Relaxed structures from a DFT study of the intrinsic stacking fault on (111) in a random zinc-blende Ga0.25In0.75As alloy

They can include metastable forms and reference structures, such as a clean host or a free molecule. Learned potentials proposed many of the starting structures, and made any amorphous part.

The alloy (72 As, 18 Ga and 54 In atoms), relaxed in r2SCAN:
144
Lattice="12.7196 -7.3436 0 0 14.6873 0 0 -2.4479 20.7939" pbc="T T T"
In 4.202 -2.477 0.44
Ga 10.667 1.181 0.407
In 2.072 1.274 0.368
In 4.18 4.933 0.442
In 8.561 4.858 0.44
In 12.699 4.863 0.362
Ga 2.052 8.558 0.405
In 6.311 8.571 0.41
In 10.646 -6.116 0.452
In 8.536 -2.406 0.498
Ga 12.693 -2.371 0.46
In 6.397 1.211 0.487
As 12.581 -2.393 2.943
As 10.606 1.114 2.899
As 2.117 8.593 2.881
As 2.093 1.259 2.99
As 12.613 4.977 3.019
As 6.379 8.588 3.025
As 10.615 -6.217 3.092
As 4.327 -2.368 3.082
As 8.466 -2.344 3.141
As 6.366 1.12 3.118
As 4.273 4.904 3.062
As 8.652 4.934 3.085
Ga 10.569 -1.203 3.797
In 12.689 2.457 3.805
In 8.506 -4.876 3.941
In 12.707 -4.858 3.931
In 2.094 -1.199 3.896
Ga 6.373 -1.217 3.916
In 4.231 2.429 3.936
In 8.529 2.419 3.882
In 2.069 6.114 3.856
In 6.449 6.128 3.918
In 4.233 9.81 3.876
Ga 10.634 6.158 3.953
As 10.603 -1.258 6.278
As 6.298 -1.228 6.39
As 12.717 2.435 6.439
As 1.98 -1.16 6.522
As 8.485 2.475 6.505
As 2.135 5.937 6.506
As 6.524 6.194 6.548
As 10.649 6.279 6.466
As 4.191 9.734 6.501
As 8.491 -4.997 6.574
As 0.131 2.415 6.578
As 4.152 2.502 6.57
In 10.649 -3.69 7.335
In 8.484 -0.031 7.271
Ga 0.005 0.061 7.339
In 10.625 3.758 7.33
In 0.005 7.285 7.269
Ga 8.563 7.352 7.343
In 6.328 -3.689 7.36
In 4.168 0.003 7.412
Ga 2.133 3.62 7.414
In 6.34 3.714 7.399
In 4.253 7.254 7.39
In 2.095 11.042 7.38
As 0.121 0.086 9.826
As 8.511 7.37 9.819
As 8.452 0.024 9.907
As 2.216 3.579 9.919
As 0.002 7.321 9.886
As 6.202 -3.604 9.998
As 10.612 -3.62 9.964
As 6.24 3.719 10.029
As 10.633 3.71 9.958
As 4.212 7.159 10.024
As 2.214 11.044 10.011
As 4.105 -0.074 10.064
In 10.664 -6.118 10.773
Ga 4.184 -2.435 10.849
In 8.427 -2.433 10.823
Ga 2.104 1.232 10.798
In 6.288 1.209 10.827
In 10.619 1.218 10.821
Ga 4.18 4.815 10.829
In 8.458 4.922 10.814
In 2.114 8.539 10.833
In 6.332 8.545 10.781
In 0.057 12.323 10.824
In 0.087 4.883 10.853
As 4.197 -2.455 13.33
As 1.972 1.31 13.339
As 4.091 4.8 13.329
As 10.731 -6.179 13.429
As 8.527 -2.471 13.445
As 8.494 4.855 13.449
As 6.347 8.511 13.422
As 6.377 1.183 13.452
As 10.761 1.156 13.464
As 0.12 4.992 13.508
As 1.983 8.532 13.468
As 0.008 12.396 13.464
In 4.144 0.032 14.236
Ga 2.075 3.662 14.222
In 6.346 -3.676 14.261
In 10.701 -3.687 14.287
Ga 0.026 0.026 14.282
In 8.56 0.002 14.336
In 6.293 3.67 14.267
In 4.153 7.29 14.275
In 8.536 7.335 14.307
In 2.075 11.015 14.336
In 10.667 3.647 14.351
Ga 0.034 7.337 14.362
As 2.091 3.653 16.714
As 0.005 -0.179 16.785
As 10.639 -3.693 16.916
As 6.365 -3.625 16.893
As 4.226 0.001 16.885
As 6.332 3.713 16.905
As 8.482 7.341 16.932
As 0.009 7.437 16.879
As 4.08 7.432 16.923
As 8.638 0.098 16.965
As 10.717 3.569 17.006
As 2.013 10.925 16.995
In 2.051 1.217 17.731
In 4.156 4.929 17.748
Ga 0.002 12.177 17.715
In 10.668 -6.169 17.789
In 4.181 -2.47 17.764
In 8.528 -2.407 17.787
In 6.388 1.232 17.774
Ga 10.692 1.203 17.785
In 0.034 4.937 17.772
In 8.535 4.855 17.763
Ga 2.042 8.561 17.779
In 6.313 8.585 17.756
As 12.715 4.876 20.187
As 10.629 1.05 20.272
As 2.098 8.43 20.285
As 6.396 -6.08 20.375
As 10.724 -6.053 20.432
As 4.238 -2.436 20.376
As 8.613 -2.38 20.414
As 6.344 1.243 20.408
As 1.965 1.342 20.378
As 0.012 4.893 20.444
As 8.486 4.893 20.378
As 4.081 4.968 20.38

The alloy (72 As, 18 Ga and 54 In atoms), relaxed in r2SCAN:
144
Lattice="12.7196 -7.3436 0 0 14.6873 0 2.1199 1.2239 20.7918" pbc="T T T"
Ga 10.668 1.188 0.412
In 2.072 1.27 0.369
In 4.175 4.934 0.436
In 8.571 4.855 0.445
In 12.693 4.86 0.369
Ga 2.051 8.558 0.404
In 6.314 8.563 0.407
In 4.203 12.211 0.436
In 8.545 -2.408 0.496
Ga 12.688 -2.371 0.458
In 6.389 1.203 0.486
In 10.653 8.574 0.457
As 12.576 -2.398 2.944
As 10.602 1.115 2.904
As 2.114 8.592 2.879
As 2.09 1.257 2.989
As 12.607 4.97 3.025
As 6.381 8.578 3.021
As 8.473 -2.346 3.142
As 6.364 1.112 3.117
As 4.264 4.901 3.058
As 8.654 4.93 3.09
As 10.617 8.47 3.096
As 4.324 12.317 3.078
Ga 10.574 -1.199 3.809
In 12.686 2.45 3.813
In 12.708 -4.86 3.942
Ga 6.374 -1.226 3.91
In 4.231 2.426 3.93
In 8.523 2.416 3.891
In 2.061 6.115 3.855
In 6.446 6.118 3.914
In 4.237 9.805 3.862
In 8.502 9.809 3.938
In 2.09 13.487 3.891
Ga 10.634 6.16 3.96
As 10.617 -1.239 6.295
As 6.303 -1.233 6.381
As 12.712 2.432 6.446
As 8.482 2.481 6.516
As 2.13 5.947 6.505
As 6.524 6.193 6.543
As 10.649 6.293 6.472
As 4.2 9.737 6.484
As 1.978 13.537 6.517
As 12.855 -4.923 6.591
As 4.159 2.503 6.561
As 8.488 9.697 6.57
In 10.644 -3.68 7.326
In 8.479 -0.03 7.273
In 12.736 -0.049 7.327
In 10.625 3.772 7.327
Ga 8.553 7.36 7.34
In 2.1 11.045 7.341
In 4.176 -0.001 7.394
Ga 2.147 3.629 7.403
In 6.335 3.718 7.413
In 4.254 7.257 7.373
Ga 12.725 7.408 7.359
In 6.326 10.999 7.368
As 8.491 7.381 9.814
As 8.432 0.016 9.909
As 2.244 3.587 9.902
As 12.846 7.43 9.855
As 10.597 -3.615 9.952
As 4.117 -0.089 10.043
As 12.745 -0.011 9.957
As 6.227 3.724 10.048
As 10.634 3.732 9.953
As 4.21 7.164 10.003
As 2.224 11.039 9.963
As 6.191 11.078 10.01
In 12.815 -2.499 10.825
In 8.413 -2.44 10.838
Ga 2.143 1.242 10.763
In 6.272 1.21 10.841
In 10.591 1.236 10.794
In 8.45 4.934 10.803
In 12.809 4.955 10.819
In 6.311 8.542 10.803
In 10.645 8.575 10.759
Ga 4.164 12.244 10.845
Ga 4.179 4.847 10.86
In 2.163 8.573 10.874
As 2.114 1.362 13.282
As 4.106 12.199 13.338
As 10.642 1.201 13.426
As 8.49 4.873 13.434
As 4.089 4.965 13.379
As 10.614 8.504 13.405
As 8.453 -2.499 13.464
As 12.856 -2.506 13.466
As 6.32 1.211 13.471
As 12.88 4.84 13.459
As 6.231 8.474 13.454
As 2.232 8.662 13.522
Ga 2.144 3.65 14.249
Ga 4.184 7.329 14.248
In 10.652 -3.706 14.283
In 4.145 -0.021 14.289
In 8.489 -0.008 14.312
In 12.81 -0.005 14.304
In 6.274 3.72 14.273
In 10.672 3.678 14.311
In 8.442 7.334 14.318
In 12.803 7.336 14.316
Ga 2.167 11.023 14.322
In 6.247 10.988 14.292
As 4.2 7.317 16.734
As 2.128 3.461 16.759
As 10.598 -3.685 16.915
As 8.5 0.046 16.933
As 12.757 -0.025 16.928
As 6.357 3.686 16.913
As 10.762 3.768 16.946
As 8.465 7.383 16.944
As 2.139 11.114 16.851
As 6.187 11.121 16.935
As 4.114 -0.098 16.961
As 12.843 7.248 16.977
Ga 2.121 1.151 17.718
In 6.287 1.197 17.739
In 4.16 4.876 17.73
In 6.271 8.606 17.739
In 12.792 -2.515 17.767
In 8.438 -2.439 17.763
In 10.658 1.275 17.804
In 8.526 4.901 17.799
Ga 12.819 4.878 17.756
In 10.672 8.529 17.771
In 2.149 8.62 17.771
Ga 4.15 12.241 17.787
As 2.116 1.2 20.188
As 12.751 4.723 20.252
As 4.213 12.106 20.289
As 8.52 -2.414 20.381
As 12.848 -2.385 20.415
As 6.351 1.231 20.358
As 10.736 1.296 20.425
As 8.469 4.914 20.427
As 4.079 5.01 20.376
As 2.129 8.569 20.444
As 6.2 8.642 20.374
As 10.617 8.564 20.384

The alloy (72 As, 18 Ga and 54 In atoms), relaxed in r2SCAN:
144
Lattice="12.7196 -7.3436 0 0 14.6873 0 -2.1199 1.2239 20.7962" pbc="T T T"
In 10.646 -6.116 0.448
Ga 10.657 1.184 0.403
In 2.075 1.269 0.372
In 4.174 4.937 0.442
In 8.563 4.862 0.438
Ga 2.058 8.558 0.404
In 6.31 8.574 0.406
In -0.027 12.197 0.364
In 4.2 12.209 0.445
In 8.538 -2.397 0.493
In 6.394 1.206 0.491
Ga -0.028 4.967 0.455
As 10.605 1.113 2.892
As -0.136 4.943 2.941
As 2.126 8.588 2.88
As 2.099 1.249 2.993
As 6.378 8.585 3.02
As -0.107 12.309 3.02
As 4.329 -2.37 3.087
As 8.472 -2.345 3.137
As 6.361 1.114 3.12
As 4.27 4.902 3.064
As 8.654 4.929 3.083
As 10.62 8.468 3.087
Ga 10.574 -1.201 3.792
In -0.025 9.789 3.804
In 8.505 -4.88 3.929
In 2.091 -1.207 3.902
Ga 6.38 -1.222 3.917
In 4.229 2.43 3.944
In 8.525 2.411 3.874
In -0.006 2.479 3.932
In 2.066 6.112 3.864
In 6.45 6.126 3.912
Ga 10.635 6.156 3.946
In 4.236 9.81 3.882
As 10.607 -1.244 6.273
As 6.309 -1.229 6.39
As 0.003 9.773 6.438
As 8.479 2.466 6.494
As 2.126 5.949 6.518
As 6.521 6.2 6.541
As 10.647 6.283 6.455
As 4.193 9.749 6.507
As 1.974 13.531 6.53
As 0.135 2.414 6.581
As 4.149 2.512 6.579
As 8.485 9.687 6.56
In 10.644 -3.686 7.29
In 8.491 -0.034 7.29
In 10.62 3.756 7.287
In -0.002 7.29 7.306
Ga 8.562 7.35 7.335
In 4.176 0.003 7.393
Ga -0.006 0.06 7.353
Ga 2.128 3.632 7.43
In 6.348 3.72 7.39
In 4.253 7.266 7.386
In 2.092 11.046 7.39
In 6.337 11.002 7.37
As 0.106 0.082 9.846
As 8.518 7.364 9.813
As 10.603 -3.616 9.909
As 8.47 0.011 9.932
As 2.217 3.591 9.939
As 10.629 3.702 9.905
As -0.009 7.324 9.932
As 4.13 -0.085 10.038
As 6.27 3.723 10.019
As 4.221 7.172 10.017
As 2.213 11.044 10.024
As 6.224 11.081 10.011
In 10.644 -6.084 10.771
Ga 2.128 1.215 10.75
In 6.3 1.213 10.814
Ga 4.215 4.826 10.806
In 8.493 4.92 10.816
In 6.35 8.539 10.787
Ga 4.198 12.245 10.842
In 0.027 12.3 10.815
In 8.454 -2.45 10.857
In 10.61 1.254 10.862
In 0.045 4.866 10.867
In 2.122 8.536 10.854
As 2.062 1.221 13.257
As 4.234 4.849 13.291
As 4.211 12.191 13.321
As 10.607 -5.976 13.427
As 6.411 1.195 13.438
As 6.387 8.506 13.43
As 8.609 -2.5 13.492
As 10.711 1.325 13.52
As 8.638 4.842 13.458
As -0.135 4.98 13.521
As 1.977 8.483 13.49
As -0.137 12.22 13.453
In 4.209 -0.003 14.209
In 2.066 3.683 14.248
In 6.385 -3.686 14.269
Ga 10.616 -3.676 14.316
In 8.577 -0.001 14.324
In 6.409 3.689 14.272
In 4.199 7.3 14.264
Ga -0.061 7.353 14.305
In 2.039 11.006 14.293
In -0.043 14.697 14.327
Ga 10.63 3.675 14.352
In 8.559 7.322 14.361
As 10.593 -3.868 16.811
As -0.048 7.335 16.778
As 4.238 0.042 16.852
As 8.514 -0.017 16.944
As 2.13 3.666 16.893
As 6.509 3.775 16.918
As 10.609 3.774 16.873
As 4.22 7.358 16.903
As 6.338 11.008 16.904
As 1.963 11.121 16.936
As 8.596 7.246 17.011
As -0.107 14.605 16.989
In -0.064 4.873 17.727
Ga 10.601 8.497 17.734
In 2.049 8.605 17.737
In 8.525 -2.507 17.784
In 4.194 -2.419 17.763
In 2.069 1.194 17.763
In 6.388 1.276 17.764
In 10.617 1.285 17.803
In 4.283 4.892 17.801
Ga 8.562 4.874 17.767
In 6.408 8.527 17.757
Ga -0.081 12.243 17.782
As 10.597 8.54 20.201
As 8.501 4.72 20.258
As -0.024 12.103 20.288
As 4.277 -2.401 20.38
As 8.598 -2.382 20.428
As 2.119 1.231 20.375
As 6.485 1.298 20.398
As 4.223 4.915 20.428
As -0.154 5.006 20.377
As 1.966 8.642 20.373
As 6.364 8.569 20.374
As 10.607 1.226 20.464

The alloy (72 As, 18 Ga and 54 In atoms), relaxed in r2SCAN:
144
Lattice="12.7196 -7.3436 0 0 14.6873 0 2.1199 1.2239 20.7928" pbc="T T T"
Ga 10.66 1.179 0.423
In 2.058 1.254 0.373
In 12.681 4.842 0.375
In 8.571 4.872 0.432
Ga 2.045 8.546 0.403
In 6.331 8.576 0.412
In 8.549 -2.4 0.48
Ga 12.681 -2.38 0.465
In 6.395 1.211 0.466
In 4.177 4.939 0.457
In 10.656 8.581 0.452
In 4.206 12.219 0.452
As 10.601 1.114 2.911
As 2.11 8.583 2.88
As 12.572 -2.4 2.951
As 2.09 1.247 2.995
As 12.606 4.964 3.03
As 6.389 8.582 3.025
As 8.474 -2.342 3.129
As 6.365 1.115 3.099
As 4.269 4.905 3.076
As 8.652 4.937 3.08
As 10.619 8.472 3.09
As 4.329 12.32 3.09
Ga 10.568 -1.202 3.809
In 12.688 2.446 3.822
In 12.709 -4.864 3.944
Ga 6.38 -1.217 3.908
In 4.232 2.423 3.926
In 8.518 2.421 3.878
In 2.06 6.109 3.866
In 6.45 6.125 3.927
In 4.234 9.802 3.858
In 8.51 9.816 3.934
In 2.089 13.478 3.903
Ga 10.631 6.159 3.952
As 10.602 -1.247 6.292
As 6.305 -1.221 6.38
As 12.711 2.425 6.455
As 8.47 2.482 6.502
As 2.126 5.942 6.517
As 10.644 6.287 6.461
As 4.192 9.739 6.482
As 1.974 13.524 6.529
As 12.849 -4.931 6.592
As 4.153 2.506 6.559
As 6.523 6.2 6.557
As 8.49 9.697 6.564
In 10.644 -3.684 7.331
In 12.72 -0.061 7.316
In 8.481 -0.02 7.284
In 10.614 3.764 7.313
Ga 8.563 7.364 7.343
In 6.328 11.006 7.344
In 4.171 0.005 7.39
Ga 2.138 3.621 7.412
In 6.331 3.721 7.413
In 4.249 7.265 7.382
Ga 12.717 7.398 7.352
In 2.097 11.034 7.373
As 8.52 7.393 9.82
As 12.832 7.414 9.844
As 8.453 0.04 9.924
As 12.726 -0.032 9.941
As 2.234 3.577 9.914
As 10.622 3.726 9.936
As 10.602 -3.612 9.958
As 4.121 -0.069 10.039
As 6.235 3.732 10.049
As 4.214 7.184 10.014
As 2.23 11.033 10.002
As 6.211 11.096 9.981
In 12.811 -2.504 10.848
In 8.423 -2.422 10.828
Ga 2.117 1.217 10.759
In 6.282 1.219 10.84
In 10.617 1.25 10.825
Ga 4.179 4.853 10.83
In 8.455 4.947 10.799
In 12.786 4.942 10.812
In 6.335 8.565 10.768
In 10.669 8.59 10.79
Ga 4.194 12.265 10.815
In 2.126 8.543 10.871
As 1.998 1.224 13.267
As 4.092 4.962 13.32
As 4.202 12.237 13.278
As 8.507 -2.41 13.446
As 12.751 4.749 13.44
As 8.489 4.953 13.425
As 6.365 8.588 13.4
As 10.759 8.612 13.443
As 12.843 -2.539 13.493
As 6.333 1.247 13.462
As 10.728 1.279 13.463
As 1.998 8.478 13.51
Ga 12.797 -4.909 14.25
In 4.121 2.474 14.238
In 6.305 -1.249 14.302
In 10.694 -1.222 14.297
Ga 12.747 2.431 14.298
In 8.519 2.469 14.287
Ga 2.09 6.105 14.252
In 6.286 6.114 14.263
In 10.681 6.107 14.328
In 4.178 9.794 14.266
In 8.54 9.787 14.281
In 2.104 13.457 14.31
As 2.122 6.177 16.733
As 12.872 -4.983 16.76
As 12.743 2.579 16.789
As 6.193 -1.332 16.945
As 10.619 -1.234 16.924
As 4.081 2.377 16.893
As 8.445 2.409 16.912
As 6.338 6.097 16.905
As 8.52 9.74 16.908
As 4.212 9.945 16.911
As 10.755 6.019 16.964
As 2.128 13.443 16.998
In 12.793 -2.497 17.726
Ga 2.101 1.152 17.707
In 6.273 1.176 17.733
Ga 12.795 4.862 17.749
In 10.71 8.533 17.726
In 8.444 -2.46 17.759
In 10.659 1.268 17.757
In 4.16 4.883 17.768
In 8.515 4.882 17.792
In 2.105 8.616 17.766
In 6.309 8.595 17.765
Ga 4.17 12.237 17.819
As 2.1 1.176 20.188
As 12.735 4.704 20.256
As 4.22 12.101 20.321
As 8.52 -2.401 20.384
As 12.847 -2.383 20.391
As 6.348 1.235 20.358
As 10.741 1.301 20.396
As 8.465 4.929 20.427
As 4.081 5.004 20.415
As 2.109 8.553 20.446
As 6.216 8.648 20.401
As 10.628 8.58 20.354

The alloy (72 As, 18 Ga and 54 In atoms), relaxed in r2SCAN:
144
Lattice="12.7196 -7.3436 0 0 14.6873 0 -2.1199 1.2239 20.7969" pbc="T T T"
In 10.662 -6.119 0.437
Ga 10.652 1.187 0.423
In 2.082 1.262 0.391
In 4.179 4.937 0.443
Ga 2.067 8.547 0.404
In 6.309 8.567 0.402
In -0.012 12.186 0.365
In 4.202 12.213 0.437
In 8.529 -2.389 0.508
In 6.386 1.212 0.462
In 8.548 4.87 0.451
Ga -0.017 4.963 0.457
As 10.599 1.114 2.911
As -0.133 4.943 2.946
As 2.127 8.586 2.88
As 2.096 1.247 3.008
As 6.38 8.584 3.018
As -0.104 12.306 3.023
As 4.328 -2.365 3.08
As 8.468 -2.337 3.148
As 6.359 1.118 3.096
As 4.272 4.906 3.064
As 8.644 4.936 3.092
As 10.622 8.468 3.078
Ga 10.576 -1.203 3.804
In -0.024 9.787 3.812
In 8.509 -4.877 3.922
Ga 6.372 -1.212 3.914
In 4.234 2.43 3.934
In 8.515 2.417 3.878
In -0.01 2.48 3.94
In 2.068 6.112 3.868
In 6.445 6.131 3.927
Ga 10.636 6.158 3.942
In 4.238 9.812 3.869
In 2.093 13.476 3.91
As 10.613 -1.25 6.286
As 6.301 -1.219 6.386
As 0.005 9.767 6.448
As 8.47 2.478 6.5
As 2.135 5.944 6.519
As 10.651 6.286 6.451
As 4.194 9.744 6.492
As 1.982 13.521 6.537
As 0.137 2.41 6.589
As 4.157 2.506 6.567
As 6.521 6.204 6.555
As 8.494 9.698 6.554
In 10.65 -3.687 7.323
In 8.487 -0.026 7.274
In 10.62 3.76 7.289
In 0.007 7.282 7.315
Ga 8.566 7.365 7.326
In 6.332 11.005 7.348
In 4.171 0.007 7.41
Ga 0.003 0.052 7.351
Ga 2.141 3.623 7.417
In 6.334 3.725 7.41
In 4.252 7.271 7.393
In 2.099 11.035 7.395
As 0.112 0.068 9.843
As 8.511 7.392 9.799
As 10.604 -3.62 9.949
As 8.448 0.028 9.913
As 2.232 3.583 9.921
As 10.613 3.718 9.908
As -0.002 7.309 9.942
As 6.227 3.739 10.044
As 4.206 7.194 10.026
As 2.219 11.035 10.029
As 6.201 11.09 9.986
As 4.111 -0.067 10.061
In 10.659 -6.109 10.77
In 8.422 -2.437 10.813
Ga 2.106 1.228 10.778
In 6.288 1.224 10.823
In 10.604 1.25 10.811
Ga 4.177 4.864 10.838
In 8.456 4.946 10.771
In 6.341 8.559 10.778
In 0.038 12.284 10.81
Ga 4.192 12.264 10.841
In 0.086 4.839 10.855
In 2.109 8.54 10.892
As 1.978 1.248 13.29
As 4.1 4.975 13.331
As 4.212 12.233 13.309
As 10.742 -6.102 13.418
As 8.518 -2.435 13.427
As 6.358 1.259 13.441
As 10.712 1.284 13.447
As 8.502 4.953 13.391
As 6.388 8.569 13.411
As -0.023 12.091 13.438
As 0.115 4.803 13.503
As 1.978 8.468 13.534
In 4.144 2.478 14.208
In 4.188 9.759 14.25
In 2.064 13.45 14.249
In 8.56 -4.911 14.302
In 6.346 -1.231 14.276
In 10.681 -1.212 14.275
Ga 0.012 2.434 14.26
In 8.528 2.494 14.296
Ga 2.086 6.087 14.285
In 6.321 6.09 14.279
Ga -0.002 9.777 14.305
In 10.645 6.111 14.386
As -0.125 2.369 16.772
As 2.129 6.1 16.775
As -0.024 9.934 16.8
As 8.627 -4.975 16.94
As 6.366 -1.236 16.909
As 10.594 -1.155 16.896
As 4.19 2.411 16.851
As 8.508 2.586 16.931
As 6.501 6.01 16.928
As 4.286 9.763 16.884
As 1.973 13.378 16.906
As 10.6 6.095 17.048
In 2.035 1.188 17.721
In -0.026 4.865 17.722
In 6.434 8.508 17.75
Ga 10.63 8.502 17.718
In 2.073 8.592 17.697
In 8.52 -2.474 17.81
In 6.384 1.263 17.758
In 10.624 1.303 17.825
In 4.266 4.877 17.76
Ga 8.533 4.881 17.802
Ga -0.048 12.223 17.766
In 4.198 12.24 17.765
As 10.619 8.528 20.2
As 2.109 1.231 20.347
As 8.488 4.729 20.296
As 1.97 8.635 20.349
As -0.007 12.085 20.285
As 4.279 -2.406 20.389
As 6.489 1.3 20.399
As 4.218 4.923 20.401
As -0.138 4.992 20.384
As 6.372 8.572 20.373
As 8.593 -2.37 20.454
As 10.604 1.226 20.486

The alloy (72 As, 18 Ga and 54 In atoms), relaxed in r2SCAN:
144
Lattice="12.7196 -7.3436 0 0 14.6873 0 0 -2.4479 20.7947" pbc="T T T"
In 10.661 -6.117 0.426
Ga 10.665 1.182 0.406
In 2.063 1.252 0.377
In 12.705 4.83 0.38
In 4.178 4.936 0.445
In 8.559 4.868 0.445
Ga 2.05 8.549 0.395
In 6.313 8.577 0.419
In 4.195 12.198 0.431
In 8.538 -2.401 0.499
Ga 12.692 -2.376 0.482
In 6.391 1.213 0.477
As 10.604 1.113 2.899
As 2.115 8.589 2.873
As 12.579 -2.399 2.962
As 2.092 1.248 2.999
As 12.616 4.962 3.032
As 6.381 8.583 3.031
As 10.622 -6.217 3.072
As 4.326 -2.373 3.075
As 8.469 -2.345 3.142
As 6.362 1.116 3.107
As 4.272 4.904 3.066
As 8.65 4.934 3.089
Ga 10.568 -1.199 3.804
In 12.691 2.444 3.819
In 8.512 -4.879 3.932
In 12.708 -4.868 3.944
In 2.096 -1.208 3.907
Ga 6.373 -1.219 3.908
In 4.231 2.426 3.933
In 8.522 2.417 3.878
In 2.069 6.115 3.862
In 6.448 6.126 3.927
Ga 10.636 6.162 3.943
In 4.231 9.807 3.868
As 10.603 -1.241 6.285
As 6.301 -1.217 6.381
As 1.981 -1.158 6.534
As 12.718 2.433 6.452
As 8.47 2.486 6.501
As 2.133 5.948 6.513
As 10.648 6.292 6.455
As 4.193 9.746 6.491
As 8.493 -4.989 6.563
As 0.133 2.411 6.593
As 4.155 2.508 6.566
As 6.521 6.207 6.557
In 6.332 -3.677 7.347
In 10.648 -3.68 7.32
In 8.481 -0.018 7.279
In 10.616 3.769 7.3
In 0.004 7.287 7.3
Ga 8.564 7.364 7.341
In 4.174 0.008 7.409
Ga 0.001 0.052 7.36
Ga 2.139 3.626 7.41
In 6.331 3.729 7.413
In 4.25 7.272 7.39
In 2.1 11.042 7.384
As 8.512 7.382 9.819
As 10.609 -3.616 9.945
As 8.452 0.035 9.918
As 0.115 0.054 9.855
As 2.229 3.579 9.911
As 10.613 3.724 9.922
As 0 7.312 9.922
As 6.213 -3.591 9.985
As 6.225 3.738 10.049
As 4.208 7.189 10.023
As 2.231 11.034 10.015
As 4.12 -0.074 10.061
In 10.663 -6.103 10.768
Ga 4.199 -2.431 10.845
In 8.434 -2.428 10.817
Ga 2.113 1.223 10.766
In 6.288 1.227 10.833
In 10.617 1.252 10.808
In 0.09 4.85 10.841
Ga 4.167 4.858 10.837
In 8.451 4.935 10.806
In 6.336 8.567 10.771
In 0.053 12.262 10.827
In 2.11 8.543 10.867
As 4.211 -2.463 13.314
As 1.991 1.252 13.272
As 4.078 4.974 13.329
As 10.749 -6.073 13.416
As 8.53 -2.413 13.432
As 10.733 1.282 13.444
As 8.491 4.935 13.432
As 6.369 8.594 13.403
As 6.354 1.267 13.452
As 0.121 4.832 13.485
As 1.973 8.476 13.505
As 0.005 12.053 13.459
In 2.072 -1.225 14.248
Ga 0.043 2.467 14.217
In 4.141 2.483 14.231
In 6.29 6.112 14.243
In 8.547 -4.896 14.285
In 6.341 -1.23 14.268
In 10.695 -1.201 14.301
In 8.548 2.452 14.322
Ga 2.08 6.123 14.285
In 10.674 6.119 14.316
In 4.159 9.752 14.277
Ga 0.011 9.736 14.37
As 0.004 2.503 16.711
As 2.104 6.248 16.783
As 8.5 -4.911 16.915
As 1.986 -1.282 16.902
As 6.315 -1.273 16.898
As 10.629 -1.095 16.932
As 4.219 2.434 16.879
As 10.74 6.048 16.949
As 6.382 6.067 16.878
As 4.089 9.703 16.925
As 0 9.764 16.908
As 8.636 2.346 16.961
In 4.18 4.927 17.746
Ga 2.051 8.547 17.727
In 6.323 8.549 17.748
Ga 0.011 12.149 17.707
In 10.678 -6.126 17.775
In 4.158 -2.493 17.76
In 8.514 -2.419 17.78
In 2.045 1.225 17.764
In 6.39 1.206 17.77
Ga 10.681 1.212 17.776
In 8.547 4.848 17.758
In 0.029 4.933 17.767
As 0.002 12.171 20.191
As 10.619 1.053 20.275
As 2.098 8.412 20.257
As 6.401 -6.078 20.376
As 10.729 -6.039 20.428
As 4.232 -2.445 20.378
As 8.612 -2.376 20.414
As 6.342 1.25 20.411
As 1.961 1.329 20.413
As 0.005 4.878 20.447
As 8.486 4.904 20.38
As 4.089 4.974 20.384
